Relaxed structures: Ia-3 Lu2O3(100) on R-3 ZnPdF6(01-12)

1 cell of Lu2O3(100) on 4 of ZnPdF6(01-12), with [010] along [2-1-10]; the film is strained by +4.4% and −5.0% in the plane and +0.7% along its normal. The learned potential PET-MAD placed the film on the substrate, for up to three pairs of terminations. DFT then relaxed up to 6 Å on each side of the interface, with the rest of the substrate held and the rest of the film rigid, and the same atoms of each slab alone.

The strained slab of Ia-3 Lu2O3(100) alone (64 Lu and 96 O atoms), relaxed in r2SCAN+rVV10:
160
Lattice="9.7287 0 0 0 10.6932 0 0 0 35.84" pbc="T T F"
O 1.165 4.114 6.628
Lu 0.042 2.884 7.789
Lu 0.137 8.437 7.852
Lu 2.263 5.091 8.084
Lu 7.091 10.572 8.09
O 9.023 0.867 8.23
O 8.206 3.723 8.7
O 0.655 6.69 8.652
O 3.774 3.791 8.814
O 5.681 9.242 8.772
O 1.411 9.451 8.912
O 8.348 9.082 9.04
O 3.46 6.567 9.184
O 6.162 1.17 9.277
O 6.855 5.922 9.323
O 1.067 3.886 9.362
Lu 9.062 5.351 9.878
Lu 4.912 5.234 9.985
Lu 6.792 7.831 10.115
Lu 7.365 2.626 10.246
Lu 2.157 7.827 10.216
Lu 9.68 10.628 10.189
Lu 2.682 2.806 10.305
Lu 4.887 10.47 10.303
O 1.148 1.438 11.122
O 5.958 3.752 11.249
O 3.514 9.125 11.243
O 8.351 6.902 11.264
O 8.217 1.023 11.481
O 3.851 1.321 11.484
O 8.63 3.957 11.559
O 3.339 4.219 11.6
O 1.33 6.453 11.564
O 5.571 6.677 11.605
O 0.798 9.311 11.629
O 6.218 9.513 11.572
Lu 7.138 5.353 12.403
Lu 2.32 10.643 12.41
Lu 9.604 2.33 12.726
Lu 9.639 7.651 12.742
Lu 4.736 2.973 12.799
Lu 4.759 8.276 12.797
Lu 2.292 5.341 13.086
Lu 7.206 10.639 13.123
O 5.633 1.348 13.899
O 0.778 3.925 13.897
O 3.838 6.695 13.898
O 8.712 9.272 13.9
O 1.319 1.066 13.989
O 6.177 4.231 13.988
O 8.169 6.388 13.987
O 3.299 9.557 13.989
O 8.345 1.453 14.338
O 3.495 3.819 14.337
O 1.124 6.806 14.337
O 6.003 9.166 14.337
Lu 1.984 2.647 15.339
Lu 6.847 2.646 15.34
Lu 4.743 5.312 15.34
Lu 9.606 5.31 15.341
Lu 2.637 7.975 15.34
Lu 7.503 7.975 15.34
Lu 4.741 10.657 15.339
Lu 9.608 10.656 15.338
O 3.479 1.456 16.345
O 8.36 3.814 16.343
O 5.989 6.809 16.342
O 1.142 9.167 16.343
O 6.182 1.063 16.689
O 1.313 4.23 16.693
O 3.305 6.391 16.692
O 8.167 9.555 16.691
O 0.769 1.347 16.78
O 5.644 3.925 16.782
O 8.704 6.695 16.781
O 3.849 9.272 16.78
Lu 7.173 5.312 17.575
Lu 2.311 10.655 17.566
Lu 4.737 2.301 17.917
Lu 9.61 2.972 17.921
Lu 4.737 7.648 17.921
Lu 9.61 8.32 17.916
Lu 2.31 5.31 18.27
Lu 7.173 10.657 18.262
O 3.305 1.041 19.145
O 8.703 1.349 19.055
O 3.848 3.925 19.057
O 8.163 4.211 19.146
O 6.184 6.413 19.147
O 0.769 6.695 19.057
O 5.643 9.271 19.055
O 1.313 9.578 19.145
O 5.989 1.46 19.494
O 1.139 3.82 19.495
O 3.481 6.8 19.495
O 8.359 9.165 19.494
Lu 2.639 2.628 20.497
Lu 7.501 2.628 20.498
Lu 4.744 5.309 20.496
Lu 9.605 5.31 20.497
Lu 1.983 7.993 20.497
Lu 6.848 7.994 20.496
Lu 4.742 10.657 20.498
Lu 9.607 10.659 20.497
O 1.125 1.462 21.5
O 6.006 3.82 21.501
O 8.344 6.802 21.502
O 3.495 9.161 21.5
O 8.169 1.044 21.85
O 3.303 4.209 21.848
O 1.318 6.41 21.846
O 3.84 1.349 21.938
O 8.713 3.925 21.937
O 5.633 6.693 21.938
O 0.779 9.272 21.939
O 6.178 9.577 21.85
Lu 7.137 5.322 22.747
Lu 2.327 10.63 22.779
Lu 9.616 2.313 23.061
Lu 9.583 7.694 23.063
Lu 4.703 8.3 23.126
Lu 4.75 2.93 23.15
Lu 2.303 5.324 23.441
Lu 7.208 10.61 23.459
O 3.834 6.643 24.235
O 1.296 1.066 24.273
O 5.702 1.302 24.321
O 8.119 6.453 24.303
O 8.795 9.296 24.259
O 3.275 9.51 24.313
O 0.76 3.957 24.377
O 6.147 4.235 24.402
O 8.389 1.535 24.608
O 1.106 6.852 24.617
O 5.999 9.052 24.601
O 3.468 3.828 24.75
Lu 1.921 2.489 25.597
Lu 9.47 5.496 25.589
Lu 7 2.647 25.67
Lu 4.649 5.332 25.725
Lu 2.433 8.148 25.694
Lu 7.569 8.137 25.79
Lu 9.427 0.051 25.914
Lu 5.272 10.611 26.024
O 3.541 1.407 26.544
O 8.231 4.086 26.642
O 7.481 10.059 26.566
O 1.124 9.397 26.739
O 5.994 6.923 26.9
O 3.163 6.488 26.979
O 0.809 1.5 27.086
O 8.7 6.746 27.12
O 6.157 1.539 27.214
O 3.938 9.272 27.267
O 5.319 4.406 27.684
Lu 7.261 5.413 27.817
Lu 2.331 0.208 27.851
Lu 4.58 2.39 28.14
Lu 4.43 7.509 28.096
O 3.435 1.179 29.311

The interface (144 F, 64 Lu, 96 O, 24 Pd and 24 Zn atoms), relaxed in r2SCAN+rVV10:
352
Lattice="9.7287 0 0 0 10.6932 0 0 0 57.6" pbc="T T F"
F 0.698 2.516 6.683
F 5.563 2.516 6.683
F 0.698 7.863 6.683
F 5.563 7.863 6.683
F 3.981 0.674 7.826
F 8.846 0.674 7.826
F 3.308 3.334 7.838
F 8.172 3.334 7.838
F 3.981 6.021 7.826
F 8.846 6.021 7.826
F 3.308 8.681 7.838
F 8.172 8.681 7.838
Pd 4.851 2.309 8.386
Pd 9.716 2.309 8.386
Pd 4.851 7.655 8.386
Pd 9.716 7.655 8.386
Zn 2.501 4.955 8.58
Zn 7.365 4.955 8.58
Zn 2.501 10.302 8.58
Zn 7.365 10.302 8.58
F 1.531 1.282 8.912
F 6.395 1.282 8.912
F 0.833 3.961 8.924
F 5.697 3.961 8.924
F 1.531 6.629 8.912
F 6.395 6.629 8.912
F 0.833 9.307 8.924
F 5.697 9.307 8.924
F 4.111 2.07 10.2
F 8.975 2.07 10.2
F 4.111 7.416 10.2
F 8.975 7.416 10.2
F 3.252 4.756 10.372
F 8.117 4.756 10.372
F 3.252 10.103 10.372
F 8.117 10.103 10.372
F 0.893 0.148 11.486
F 5.758 0.148 11.486
F 1.63 2.868 11.512
F 6.495 2.868 11.512
F 0.893 5.494 11.486
F 5.758 5.494 11.486
F 1.63 8.214 11.512
F 6.495 8.214 11.512
Zn 4.852 1.846 12.05
Zn 9.716 1.846 12.05
Zn 4.852 7.193 12.05
Zn 9.716 7.193 12.05
Pd 2.436 4.516 12.093
Pd 7.3 4.516 12.093
Pd 2.436 9.863 12.093
Pd 7.3 9.863 12.093
F 3.228 0.827 12.642
F 8.092 0.827 12.642
F 3.228 6.174 12.642
F 8.092 6.174 12.642
F 3.995 3.555 12.658
F 8.86 3.555 12.658
F 3.995 8.902 12.658
F 8.86 8.902 12.658
F 1.665 4.279 13.831
F 6.529 4.279 13.831
F 1.665 9.626 13.831
F 6.529 9.626 13.831
F 0.767 1.618 13.923
F 5.632 1.618 13.923
F 0.767 6.964 13.923
F 5.632 6.964 13.923
F 3.301 2.342 15.096
F 8.166 2.342 15.096
F 4.069 5.07 15.112
F 8.933 5.07 15.112
F 3.301 7.688 15.096
F 8.166 7.688 15.096
F 4.069 10.416 15.112
F 8.933 10.416 15.112
Pd 0 1.381 15.669
Pd 4.864 1.381 15.669
Zn 2.432 4.055 15.669
Zn 7.296 4.055 15.669
Pd 0 6.728 15.669
Pd 4.864 6.728 15.669
Zn 2.432 9.401 15.669
Zn 7.296 9.401 15.669
F 1.563 0.421 16.242
F 6.428 0.421 16.242
F 0.796 3.04 16.227
F 5.66 3.04 16.227
F 1.563 5.768 16.242
F 6.428 5.768 16.242
F 0.796 8.386 16.227
F 5.66 8.386 16.227
F 4.097 1.145 17.415
F 8.961 1.145 17.415
F 4.097 6.492 17.415
F 8.961 6.492 17.415
F 3.2 3.83 17.507
F 8.064 3.83 17.507
F 3.2 9.177 17.507
F 8.064 9.177 17.507
F 1.636 1.936 18.696
F 6.501 1.936 18.696
F 0.869 4.555 18.68
F 5.733 4.555 18.68
F 1.636 7.283 18.696
F 6.501 7.283 18.696
F 0.869 9.901 18.68
F 5.733 9.901 18.68
Zn 0 0.921 19.254
Zn 4.864 0.921 19.254
Pd 2.432 3.594 19.254
Pd 7.296 3.594 19.254
Zn 0 6.268 19.254
Zn 4.864 6.268 19.254
Pd 2.432 8.941 19.254
Pd 7.296 8.941 19.254
F 3.995 2.634 19.827
F 8.86 2.634 19.827
F 3.228 5.253 19.811
F 8.092 5.253 19.811
F 3.995 7.981 19.827
F 8.86 7.981 19.827
F 3.228 10.599 19.811
F 8.092 10.599 19.811
F 1.665 3.358 21
F 6.529 3.358 21
F 1.665 8.705 21
F 6.529 8.705 21
F 0.767 0.697 21.092
F 5.632 0.697 21.092
F 0.767 6.043 21.092
F 5.632 6.043 21.092
F 3.301 1.421 22.265
F 8.166 1.421 22.265
F 4.069 4.149 22.281
F 8.933 4.149 22.281
F 3.301 6.767 22.265
F 8.166 6.767 22.265
F 4.069 9.495 22.281
F 8.933 9.495 22.281
Pd 4.855 0.454 22.817
Pd 9.722 0.463 22.804
Zn 7.301 3.136 22.847
Pd 4.878 5.803 22.849
Zn 7.305 8.467 22.833
Zn 2.445 3.138 22.861
Pd 0.003 5.8 22.857
Zn 2.435 8.46 22.858
F 0.79 2.123 23.352
F 5.659 2.104 23.37
F 1.561 4.839 23.421
F 6.445 4.851 23.414
F 5.696 7.44 23.416
F 0.793 7.455 23.429
F 1.549 10.181 23.359
F 6.387 10.163 23.393
F 8.873 0.238 24.498
F 4.045 0.218 24.551
F 9.02 5.538 24.633
F 3.329 8.18 24.611
F 8.065 2.82 24.668
F 4.238 5.557 24.657
F 7.888 8.506 24.744
F 3.137 3.083 24.762
F 1.691 0.925 25.591
F 5.714 3.347 25.712
F 6.542 0.69 25.774
F 1.111 9.184 25.851
F 0.811 3.437 26.009
F 1.681 6.196 26.01
F 6.783 6.46 26.108
Zn 0.039 0.052 26.194
Zn 4.861 10.615 26.296
Pd 7.256 2.423 26.369
Zn 5.064 5.302 26.439
Pd 2.592 8.018 26.407
Pd 2.417 2.471 26.456
Zn 0.057 5.214 26.51
F 5.749 8.902 26.537
Pd 7.537 8.147 26.608
F 9.3 7.46 26.756
F 8.889 1.574 27.025
F 8.004 4.051 26.983
F 4.045 6.903 27.025
F 4.136 1.656 27.056
F 8.372 9.79 27.231
F 3.187 3.962 27.388
F 3.397 9.931 27.384
F 1.755 1.653 28.1
F 6.498 1.99 28.113
O 5.633 4.664 28.059
F 1.897 8.107 28.214
O 9.241 5.495 28.264
F 7.426 7.724 28.496
Lu 4.637 3.03 28.99
Lu 0.05 7.341 29.131
Lu 7.303 5.123 29.296
Lu 2.389 10.457 29.398
O 4.006 1.19 30.077
O 0.7 9.129 30.169
O 8.681 3.739 30.288
O 3.364 3.995 30.316
O 1.382 6.321 30.346
O 5.845 6.463 30.299
O 6.038 3.643 30.559
O 1.341 1.036 30.729
O 8.466 6.586 30.679
O 3.442 9.222 30.7
Lu 0.073 5.096 31.488
Lu 4.734 5.132 31.49
Lu 2.646 2.481 31.557
Lu 7.558 2.639 31.639
Lu 6.916 7.62 31.649
Lu 2.15 7.785 31.591
Lu 4.632 10.612 31.688
Lu 0.148 10.384 31.759
O 6.075 1.284 32.602
O 1.208 3.62 32.649
O 3.583 6.618 32.642
O 8.418 8.982 32.62
O 8.754 1.171 32.916
O 5.713 9.108 32.89
O 3.356 0.909 33.006
O 8.232 4.029 33.017
O 6.263 6.23 33.03
O 1.429 9.34 33.029
O 3.923 3.746 33.061
O 0.873 6.494 33.079
Lu 2.394 5.122 33.834
Lu 7.242 10.471 33.791
Lu 4.816 2.149 34.184
Lu 9.683 2.796 34.176
Lu 4.816 7.461 34.177
Lu 9.687 8.099 34.185
Lu 7.253 5.129 34.558
Lu 2.393 10.475 34.586
O 0.847 1.166 35.332
O 5.721 3.742 35.33
O 8.781 6.513 35.331
O 3.926 9.089 35.333
O 6.262 0.884 35.422
O 1.392 4.049 35.42
O 3.384 6.205 35.42
O 8.241 9.375 35.421
O 3.559 1.27 35.771
O 8.438 3.636 35.769
O 6.067 6.624 35.77
O 1.218 8.984 35.77
Lu 2.062 2.464 36.773
Lu 6.927 2.465 36.772
Lu 4.82 5.128 36.773
Lu 9.686 5.129 36.772
Lu 2.717 7.792 36.772
Lu 7.58 7.793 36.773
Lu 4.823 10.473 36.771
Lu 9.684 10.474 36.772
O 8.422 1.273 37.777
O 3.574 3.632 37.775
O 1.203 6.626 37.775
O 6.085 8.984 37.776
O 1.396 0.881 38.121
O 6.256 4.048 38.126
O 8.248 6.208 38.125
O 3.381 9.373 38.123
O 5.712 1.164 38.213
O 0.858 3.743 38.214
O 3.918 6.513 38.214
O 8.791 9.089 38.212
Lu 2.387 5.13 39.007
Lu 7.254 10.472 38.999
Lu 9.68 2.119 39.349
Lu 4.824 8.137 39.349
Lu 4.824 2.789 39.353
Lu 9.68 7.466 39.354
Lu 7.253 5.127 39.703
Lu 2.388 10.475 39.695
O 3.917 1.166 40.488
O 8.791 3.743 40.49
O 5.712 6.512 40.49
O 0.857 9.089 40.487
O 8.248 0.859 40.577
O 3.377 4.028 40.579
O 1.398 6.23 40.58
O 6.256 9.395 40.578
O 1.203 1.277 40.927
O 6.082 3.637 40.928
O 8.424 6.617 40.928
O 3.574 8.983 40.927
Lu 2.715 2.446 41.93
Lu 7.582 2.446 41.93
Lu 4.82 5.128 41.929
Lu 9.687 5.127 41.928
Lu 2.063 7.811 41.929
Lu 6.926 7.81 41.93
Lu 4.822 10.476 41.93
Lu 9.685 10.474 41.931
O 6.067 1.28 42.932
O 1.22 3.638 42.934
O 3.558 6.62 42.935
O 8.438 8.978 42.933
O 3.384 0.861 43.282
O 8.246 4.026 43.281
O 6.26 6.227 43.279
O 1.392 9.394 43.283
O 8.783 1.166 43.371
O 3.927 3.742 43.37
O 0.847 6.511 43.371
O 5.722 9.089 43.372
Lu 2.388 5.127 44.156
Lu 7.251 10.475 44.166
Lu 4.819 2.124 44.529
Lu 9.677 2.751 44.542
Lu 4.828 7.503 44.544
Lu 9.682 8.128 44.528
Lu 7.252 5.125 44.921
Lu 2.389 10.472 44.863
O 6.244 0.863 45.707
O 0.879 1.149 45.657
O 3.896 9.101 45.66
O 8.256 9.387 45.706
O 5.697 3.753 45.832
O 1.411 3.996 45.758
O 3.364 6.257 45.76
O 8.812 6.497 45.83
O 3.579 1.294 46.08
O 8.4 3.642 46.127
O 6.107 6.611 46.128
O 1.199 8.956 46.078
Lu 0.093 5.01 47.039
Lu 4.682 5.241 47.038
Lu 6.876 2.242 47.123
Lu 7.628 8.006 47.123
Lu 2.133 2.362 47.157
Lu 2.641 7.888 47.161
Lu 0.047 10.433 47.262
Lu 4.726 10.511 47.267
O 8.535 1.337 47.98
O 3.439 3.832 48.034
O 1.338 6.416 48.041
O 5.972 8.915 47.978
O 1.445 0.898 48.481
O 5.816 1.116 48.531
O 8.691 9.134 48.527
O 3.333 9.35 48.49
O 0.7 3.828 48.799
O 4.079 6.416 48.8
Lu 2.389 5.122 49.224
Lu 0.001 1.914 49.582
Lu 4.781 8.33 49.583
Lu 7.251 10.47 49.679
O 8.488 0.985 50.813
O 6.013 9.269 50.817

The strained slab of Ia-3 Lu2O3(100) alone (64 Lu and 96 O atoms), relaxed in r2SCAN+rVV10:
160
Lattice="9.7287 0 0 0 10.6932 0 0 0 36" pbc="T T F"
O 6.049 3.897 6.636
O 8.488 6.292 6.636
Lu 4.803 2.948 7.833
Lu 7.269 5.095 7.771
Lu 0.007 7.239 7.833
Lu 2.405 10.44 8.185
O 4.094 1.026 8.615
O 0.715 9.161 8.615
O 8.694 3.777 8.9
O 3.384 3.952 8.946
O 1.425 6.235 8.947
O 5.843 6.411 8.9
O 1.396 1.014 9.392
O 5.991 3.53 9.431
O 8.546 6.657 9.43
O 3.413 9.173 9.393
Lu 0.048 5.071 10.152
Lu 4.761 5.116 10.151
Lu 2.665 2.512 10.263
Lu 7.641 2.642 10.283
Lu 6.897 7.546 10.283
Lu 2.144 7.675 10.264
Lu 0.129 10.319 10.368
Lu 4.68 10.562 10.368
O 6.114 1.224 11.253
O 1.214 3.596 11.301
O 3.595 6.591 11.301
O 8.424 8.964 11.253
O 8.814 1.124 11.542
O 5.723 9.063 11.542
O 3.385 0.877 11.64
O 1.423 9.31 11.64
O 3.902 3.71 11.734
O 8.284 4.017 11.681
O 6.253 6.171 11.68
O 0.906 6.476 11.735
Lu 7.269 10.441 12.437
Lu 2.405 5.093 12.503
Lu 4.848 2.114 12.834
Lu 9.705 2.762 12.842
Lu 4.833 7.425 12.842
Lu 9.69 8.073 12.834
Lu 7.269 5.094 13.212
Lu 2.405 10.44 13.226
O 0.865 1.131 13.981
O 5.738 3.707 13.979
O 8.799 6.478 13.979
O 3.944 9.055 13.981
O 6.279 0.849 14.071
O 1.409 4.014 14.069
O 3.401 6.171 14.069
O 8.259 9.34 14.07
O 3.576 1.236 14.419
O 8.455 3.602 14.418
O 6.085 6.589 14.418
O 1.235 8.949 14.419
Lu 2.079 2.429 15.421
Lu 6.944 2.43 15.42
Lu 4.838 5.093 15.422
Lu 9.703 5.095 15.421
Lu 2.734 7.758 15.421
Lu 7.597 7.758 15.422
Lu 4.84 10.439 15.42
Lu 9.701 10.439 15.421
O 8.439 1.239 16.426
O 3.591 3.597 16.424
O 1.22 6.591 16.424
O 6.102 8.95 16.425
O 1.413 0.846 16.77
O 6.274 4.013 16.774
O 8.265 6.173 16.774
O 3.398 9.338 16.772
O 5.729 1.129 16.862
O 0.875 3.708 16.863
O 3.935 6.478 16.862
O 8.809 9.054 16.861
Lu 7.271 10.438 17.648
Lu 2.404 5.095 17.656
Lu 9.697 2.084 17.998
Lu 4.841 2.755 18.002
Lu 9.697 7.431 18.002
Lu 4.842 8.103 17.998
Lu 2.405 10.44 18.343
Lu 7.271 5.092 18.351
O 3.934 1.131 19.137
O 8.808 3.708 19.139
O 5.729 6.477 19.138
O 0.874 9.054 19.136
O 8.265 0.824 19.226
O 3.394 3.994 19.227
O 1.415 6.195 19.228
O 6.273 9.361 19.226
O 1.22 1.243 19.576
O 6.099 3.602 19.576
O 8.441 6.582 19.577
O 3.591 8.948 19.576
Lu 2.733 2.411 20.579
Lu 7.599 2.411 20.578
Lu 4.837 5.093 20.578
Lu 9.704 5.092 20.577
Lu 2.08 7.777 20.578
Lu 6.943 7.776 20.579
Lu 4.839 10.441 20.579
Lu 9.702 10.44 20.58
O 6.085 1.245 21.581
O 1.238 3.603 21.582
O 3.575 6.585 21.583
O 8.456 8.944 21.581
O 3.401 0.827 21.931
O 8.263 3.992 21.93
O 6.278 6.192 21.927
O 1.409 9.36 21.932
O 8.8 1.131 22.02
O 3.944 3.708 22.018
O 0.865 6.476 22.019
O 5.739 9.055 22.02
Lu 2.405 5.092 22.805
Lu 7.268 10.44 22.814
Lu 4.837 2.09 23.177
Lu 9.694 2.716 23.191
Lu 4.845 7.468 23.193
Lu 9.7 8.094 23.177
Lu 2.406 10.437 23.512
Lu 7.269 5.09 23.57
O 0.896 1.115 24.305
O 3.913 9.066 24.309
O 6.261 0.828 24.356
O 1.428 3.962 24.407
O 3.381 6.222 24.408
O 8.273 9.352 24.355
O 5.714 3.719 24.481
O 8.829 6.463 24.478
O 3.596 1.259 24.729
O 1.216 8.921 24.727
O 8.417 3.607 24.776
O 6.124 6.576 24.776
Lu 0.11 4.975 25.688
Lu 4.699 5.206 25.686
Lu 6.893 2.207 25.771
Lu 2.15 2.328 25.806
Lu 2.658 7.854 25.81
Lu 7.645 7.971 25.772
Lu 0.064 10.398 25.911
Lu 4.743 10.476 25.915
O 8.553 1.303 26.628
O 5.989 8.88 26.626
O 3.456 3.797 26.682
O 1.355 6.382 26.69
O 1.462 0.863 27.13
O 3.351 9.315 27.139
O 5.834 1.081 27.18
O 8.708 9.099 27.176
O 0.718 3.793 27.448
O 4.096 6.381 27.449
Lu 2.406 5.088 27.873
Lu 0.018 1.879 28.231
Lu 4.798 8.295 28.231
Lu 7.268 10.435 28.328
O 8.505 0.95 29.462
O 6.031 9.234 29.465
